Relaxed structures from a DFT study of these cases:
- pseudomorphic Pd on Fe(100)
- Pd (Fm-3m)

They can include metastable forms and reference structures, such as a clean host or a free molecule. Learned potentials proposed many of the starting structures, and made any amorphous part.

Whole layers (Fe10Pd, net moment 27.9 μB), relaxed in r2SCAN+rVV10 with the first 2 atoms held:
11
Lattice="2.8548 0 0 0 2.8548 0 0 0 34.8" pbc="T T F"
Fe 0 0 2
Fe 1.427 1.427 3.427
Fe 0 0 4.867
Fe 1.427 1.427 6.3
Fe 0 0 7.731
Fe 1.427 1.427 9.153
Fe 0 0 10.586
Fe 1.427 1.427 12.017
Fe 0 0 13.441
Fe 1.427 1.427 14.898
Pd 0 0 16.459

Whole layers (Fe10Pd, net moment 23.2 μB), relaxed in PBEsol with the first 2 atoms held:
11
Lattice="2.7866 0 0 0 2.7866 0 0 0 33.9686" pbc="T T F"
Fe 0 0 1.952
Fe 1.393 1.393 3.346
Fe 0 0 4.761
Fe 1.393 1.393 6.154
Fe 0 0 7.538
Fe 1.393 1.393 8.939
Fe 0 0 10.318
Fe 1.393 1.393 11.723
Fe 0 0 13.115
Fe 1.393 1.393 14.567
Pd 0 0 16.194

Whole layers (Fe10Pd, net moment 23.9 μB), relaxed in rev-vdW-DF2 with the first 2 atoms held:
11
Lattice="2.8129 0 0 0 2.8129 0 0 0 34.2891" pbc="T T F"
Fe 0 0 1.971
Fe 1.406 1.406 3.377
Fe 0 0 4.812
Fe 1.406 1.406 6.22
Fe 0 0 7.617
Fe 1.406 1.406 9.027
Fe 0 0 10.421
Fe 1.406 1.406 11.841
Fe 0 0 13.249
Fe 1.406 1.406 14.716
Pd 0 0 16.362

Whole layers (Fe10Pd, net moment 25.3 μB), relaxed in RPBE with the first 2 atoms held:
11
Lattice="2.8608 0 0 0 2.8608 0 0 0 34.8731" pbc="T T F"
Fe 0 0 2.004
Fe 1.43 1.43 3.435
Fe 0 0 4.913
Fe 1.43 1.43 6.361
Fe 0 0 7.798
Fe 1.43 1.43 9.232
Fe 0 0 10.669
Fe 1.43 1.43 12.123
Fe 0 0 13.572
Fe 1.43 1.43 15.081
Pd 0 0 16.739

Whole layers (Fe10Pd2, net moment 27.8 μB), relaxed in r2SCAN+rVV10 with the first 2 atoms held:
12
Lattice="2.8548 0 0 0 2.8548 0 0 0 34.8" pbc="T T F"
Fe 0 0 2
Fe 1.427 1.427 3.427
Fe 0 0 4.866
Fe 1.427 1.427 6.298
Fe 0 0 7.727
Fe 1.427 1.427 9.148
Fe 0 0 10.582
Fe 1.427 1.427 12.008
Fe 0 0 13.433
Fe 1.427 1.427 14.867
Pd 0 0 16.418
Pd 1.427 1.427 18.327

Whole layers (Fe10Pd2, net moment 23.1 μB), relaxed in PBEsol with the first 2 atoms held:
12
Lattice="2.7866 0 0 0 2.7866 0 0 0 33.9686" pbc="T T F"
Fe 0 0 1.952
Fe 1.393 1.393 3.346
Fe 0 0 4.761
Fe 1.393 1.393 6.157
Fe 0 0 7.541
Fe 1.393 1.393 8.943
Fe 0 0 10.324
Fe 1.393 1.393 11.725
Fe 0 0 13.118
Fe 1.393 1.393 14.544
Pd 0 0 16.172
Pd 1.393 1.393 18.093

Whole layers (Fe10Pd2, net moment 23.8 μB), relaxed in rev-vdW-DF2 with the first 2 atoms held:
12
Lattice="2.8129 0 0 0 2.8129 0 0 0 34.2891" pbc="T T F"
Fe 0 0 1.971
Fe 1.406 1.406 3.377
Fe 0 0 4.815
Fe 1.406 1.406 6.227
Fe 0 0 7.625
Fe 1.406 1.406 9.037
Fe 0 0 10.433
Fe 1.406 1.406 11.849
Fe 0 0 13.259
Fe 1.406 1.406 14.701
Pd 0 0 16.338
Pd 1.406 1.406 18.296

Whole layers (Fe10Pd2, net moment 25.2 μB), relaxed in RPBE with the first 2 atoms held:
12
Lattice="2.8608 0 0 0 2.8608 0 0 0 34.8731" pbc="T T F"
Fe 0 0 2.004
Fe 1.43 1.43 3.435
Fe 0 0 4.912
Fe 1.43 1.43 6.36
Fe 0 0 7.795
Fe 1.43 1.43 9.228
Fe 0 0 10.66
Fe 1.43 1.43 12.107
Fe 0 0 13.555
Fe 1.43 1.43 15.03
Pd 0 0 16.677
Pd 1.43 1.43 18.673

Whole layers (Fe10Pd3, net moment 28.4 μB), relaxed in r2SCAN+rVV10 with the first 2 atoms held:
13
Lattice="2.8548 0 0 0 2.8548 0 0 0 34.8" pbc="T T F"
Fe 0 0 2
Fe 1.427 1.427 3.427
Fe 0 0 4.866
Fe 1.427 1.427 6.297
Fe 0 0 7.726
Fe 1.427 1.427 9.147
Fe 0 0 10.58
Fe 1.427 1.427 12.008
Fe 0 0 13.433
Fe 1.427 1.427 14.868
Pd 0 0 16.438
Pd 1.427 1.427 18.376
Pd 0 0 20.189

Whole layers (Fe10Pd3, net moment 23.3 μB), relaxed in PBEsol with the first 2 atoms held:
13
Lattice="2.7866 0 0 0 2.7866 0 0 0 33.9686" pbc="T T F"
Fe 0 0 1.952
Fe 1.393 1.393 3.346
Fe 0 0 4.761
Fe 1.393 1.393 6.156
Fe 0 0 7.54
Fe 1.393 1.393 8.943
Fe 0 0 10.323
Fe 1.393 1.393 11.725
Fe 0 0 13.12
Fe 1.393 1.393 14.546
Pd 0 0 16.186
Pd 1.393 1.393 18.143
Pd 0 0 20.009

Whole layers (Fe10Pd3, net moment 24 μB), relaxed in rev-vdW-DF2 with the first 2 atoms held:
13
Lattice="2.8129 0 0 0 2.8129 0 0 0 34.2891" pbc="T T F"
Fe 0 0 1.971
Fe 1.406 1.406 3.377
Fe 0 0 4.813
Fe 1.406 1.406 6.223
Fe 2.812 2.812 7.62
Fe 1.405 1.405 9.032
Fe 2.812 2.812 10.427
Fe 1.405 1.405 11.842
Fe 2.811 2.811 13.253
Fe 1.405 1.405 14.694
Pd 2.811 2.811 16.344
Pd 1.405 1.405 18.329
Pd 2.811 2.811 20.228

Whole layers (Fe10Pd3, net moment 25.5 μB), relaxed in RPBE with the first 2 atoms held:
13
Lattice="2.8608 0 0 0 2.8608 0 0 0 34.8731" pbc="T T F"
Fe 0 0 2.004
Fe 1.43 1.43 3.435
Fe 0 0 4.911
Fe 1.43 1.43 6.357
Fe 0 0 7.791
Fe 1.43 1.43 9.224
Fe 0 0 10.655
Fe 1.43 1.43 12.103
Fe 0 0 13.552
Fe 1.43 1.43 15.026
Pd 0 0 16.689
Pd 1.43 1.43 18.717
Pd 0 0 20.64

Whole layers (Fe10Pd, net moment 28.3 μB), relaxed in r2SCAN+rVV10 with the first 2 atoms held:
11
Lattice="2.8548 0 0 0 2.8548 0 0 0 34.8" pbc="T T F"
Fe 0 0 2
Fe 1.427 1.427 3.427
Fe 0 0 4.866
Fe 1.427 1.427 6.298
Fe 0 0 7.722
Fe 1.427 1.427 9.146
Fe 0 0 10.581
Fe 1.427 1.427 12.007
Fe 0 0 13.429
Pd 1.427 1.427 15.105
Fe 0 0 16.83

Whole layers (Fe10Pd, net moment 24.1 μB), relaxed in PBEsol with the first 2 atoms held:
11
Lattice="2.7866 0 0 0 2.7866 0 0 0 33.9686" pbc="T T F"
Fe 0 0 1.952
Fe 1.393 1.393 3.346
Fe 0 0 4.764
Fe 1.393 1.393 6.15
Fe 0 0 7.541
Fe 1.393 1.393 8.932
Fe 0 0 10.321
Fe 1.393 1.393 11.73
Fe 0 0 13.133
Pd 1.393 1.393 14.859
Fe 0 0 16.591

Whole layers (Fe10Pd, net moment 24.7 μB), relaxed in rev-vdW-DF2 with the first 2 atoms held:
11
Lattice="2.8129 0 0 0 2.8129 0 0 0 34.2891" pbc="T T F"
Fe 0 0 1.971
Fe 1.406 1.406 3.377
Fe 0 0 4.816
Fe 1.406 1.406 6.22
Fe 0 0 7.623
Fe 1.406 1.406 9.027
Fe 0 0 10.434
Fe 1.406 1.406 11.859
Fe 0 0 13.279
Pd 1.406 1.406 15.02
Fe 0 0 16.775

Whole layers (Fe10Pd, net moment 26.2 μB), relaxed in RPBE with the first 2 atoms held:
11
Lattice="2.8608 0 0 0 2.8608 0 0 0 34.8731" pbc="T T F"
Fe 0 0 2.004
Fe 1.43 1.43 3.435
Fe 0 0 4.911
Fe 1.43 1.43 6.361
Fe 0 0 7.798
Fe 1.43 1.43 9.238
Fe 0 0 10.69
Fe 1.43 1.43 12.147
Fe 0 0 13.615
Pd 1.43 1.43 15.375
Fe 0 0 17.156
